Relaxed crystal structures

Mn5GaSe8 (F-43m), relaxed in r2SCAN:
{"group": "F-43m", "cell": {"a": 10.749}, "sites": [["Mn", "4a", 0, 0, 0], ["Mn", "16e", 0.628, 0.628, 0.628], ["Ga", "4c", 0.25, 0.25, 0.25], ["Se", "16e", 0.3824, 0.3824, 0.3824], ["Se", "16e", 0.8666, 0.8666, 0.8666]]}

Mn2IrGa (I-4m2), relaxed in r2SCAN:
{"group": "I-4m2", "cell": {"a": 3.837, "c": 7.54}, "sites": [["Ga", "2a", 0, 0, 0], ["Mn", "2b", 0, 0, 0.5], ["Mn", "2c", 0, 0.5, 0.25], ["Ir", "2d", 0, 0.5, 0.75]]}

Mn5Ir2Ga (P-4m2), relaxed in r2SCAN:
{"group": "P-4m2", "cell": {"a": 3.865, "c": 7.504}, "sites": [["Ga", "1a", 0, 0, 0], ["Mn", "1b", 0.5, 0.5, 0], ["Mn", "1c", 0.5, 0.5, 0.5], ["Mn", "1d", 0, 0, 0.5], ["Mn", "2g", 0, 0.5, 0.2516], ["Ir", "2g", 0, 0.5, 0.7507]]}

Mn3Fe2Ir2Ga (P-4m2), relaxed in r2SCAN:
{"group": "P-4m2", "cell": {"a": 3.739, "c": 7.674}, "sites": [["Ga", "1a", 0, 0, 0], ["Mn", "1b", 0.5, 0.5, 0], ["Fe", "1c", 0.5, 0.5, 0.5], ["Fe", "1d", 0, 0, 0.5], ["Mn", "2g", 0, 0.5, 0.2584], ["Ir", "2g", 0, 0.5, 0.747]]}

Mn5Os2Ga (P-4m2), relaxed in r2SCAN:
{"group": "P-4m2", "cell": {"a": 3.942, "c": 7.103}, "sites": [["Ga", "1a", 0, 0, 0], ["Mn", "1b", 0.5, 0.5, 0], ["Mn", "1c", 0.5, 0.5, 0.5], ["Mn", "1d", 0, 0, 0.5], ["Mn", "2g", 0, 0.5, 0.2558], ["Os", "2g", 0, 0.5, 0.7466]]}

Mn7Ir4Ga (I-4m2), relaxed in r2SCAN:
{"group": "I-4m2", "cell": {"a": 3.799, "c": 23.099}, "sites": [["Mn", "2a", 0, 0, 0], ["Mn", "2b", 0, 0, 0.5], ["Mn", "4f", 0, 0.5, 0.0866], ["Ir", "4f", 0, 0.5, 0.9176], ["Mn", "4e", 0, 0, 0.1643], ["Ir", "4e", 0, 0, 0.3309], ["Ga", "2c", 0, 0.5, 0.25], ["Mn", "2d", 0, 0.5, 0.75]]}

Mn6FeIr4Ga (I-4m2), relaxed in r2SCAN:
{"group": "I-4m2", "cell": {"a": 3.794, "c": 22.935}, "sites": [["Fe", "2a", 0, 0, 0], ["Mn", "2b", 0, 0, 0.5], ["Mn", "4f", 0, 0.5, 0.085], ["Ir", "4f", 0, 0.5, 0.9207], ["Mn", "4e", 0, 0, 0.1627], ["Ir", "4e", 0, 0, 0.3319], ["Ga", "2c", 0, 0.5, 0.25], ["Mn", "2d", 0, 0.5, 0.75]]}

Mn6FeIr3Ga2 (I-4m2), relaxed in r2SCAN:
{"group": "I-4m2", "cell": {"a": 3.832, "c": 22.437}, "sites": [["Fe", "2a", 0, 0, 0], ["Mn", "2b", 0, 0, 0.5], ["Mn", "4f", 0, 0.5, 0.0821], ["Ir", "4f", 0, 0.5, 0.9179], ["Mn", "4e", 0, 0, 0.166], ["Ga", "4e", 0, 0, 0.3343], ["Ir", "2c", 0, 0.5, 0.25], ["Mn", "2d", 0, 0.5, 0.75]]}

Mn7Os2Ir2Ga (I-4m2), relaxed in SCAN:
{"group": "I-4m2", "cell": {"a": 3.766, "c": 22.442}, "sites": [["Mn", "2a", 0, 0, 0], ["Mn", "2b", 0, 0, 0.5], ["Mn", "4f", 0, 0.5, 0.0844], ["Os", "4f", 0, 0.5, 0.9183], ["Mn", "4e", 0, 0, 0.163], ["Ir", "4e", 0, 0, 0.3335], ["Ga", "2c", 0, 0.5, 0.25], ["Mn", "2d", 0, 0.5, 0.75]]}

Mn5OsIrGa (Pmm2), relaxed in r2SCAN:
{"group": "Pmm2", "cell": {"a": 3.867, "b": 3.869, "c": 7.417}, "sites": [["Ga", "1a", 0, 0, 0], ["Mn", "1d", 0.5, 0.5, -0.0018], ["Mn", "1d", 0.5, 0.5, 0.495], ["Mn", "1a", 0, 0, 0.4957], ["Mn", "1b", 0, 0.5, 0.2477], ["Os", "1c", 0.5, 0, 0.2506], ["Mn", "1c", 0.5, 0, 0.7471], ["Ir", "1b", 0, 0.5, 0.7439]]}

Mn7OsIr2Ga2 (I-4m2), relaxed in r2SCAN:
{"group": "I-4m2", "cell": {"a": 3.839, "c": 22.636}, "sites": [["Mn", "2a", 0, 0, 0], ["Mn", "2b", 0, 0, 0.5], ["Mn", "4f", 0, 0.5, 0.083], ["Ir", "4f", 0, 0.5, 0.9172], ["Mn", "4e", 0, 0, 0.1678], ["Ga", "4e", 0, 0, 0.3338], ["Os", "2c", 0, 0.5, 0.25], ["Mn", "2d", 0, 0.5, 0.75]]}

Mn3Os3Ga2 (P-4m2), relaxed in r2SCAN:
{"group": "P-4m2", "cell": {"a": 4.235, "c": 6.055}, "sites": [["Mn", "1a", 0, 0, 0], ["Os", "1b", 0.5, 0.5, 0], ["Os", "1c", 0.5, 0.5, 0.5], ["Os", "1d", 0, 0, 0.5], ["Mn", "2g", 0, 0.5, 0.2555], ["Ga", "2g", 0, 0.5, 0.7472]]}

Mn7OsIr2Ga2 (P-4m2), relaxed in r2SCAN:
{"group": "P-4m2", "cell": {"a": 3.833, "c": 11.311}, "sites": [["Mn", "2g", 0, 0.5, -0.0012], ["Ir", "2e", 0, 0, 0.1646], ["Mn", "2f", 0.5, 0.5, 0.1655], ["Mn", "2g", 0, 0.5, 0.3349], ["Ga", "2g", 0, 0.5, 0.6679], ["Mn", "1d", 0, 0, 0.5], ["Os", "1c", 0.5, 0.5, 0.5]]}
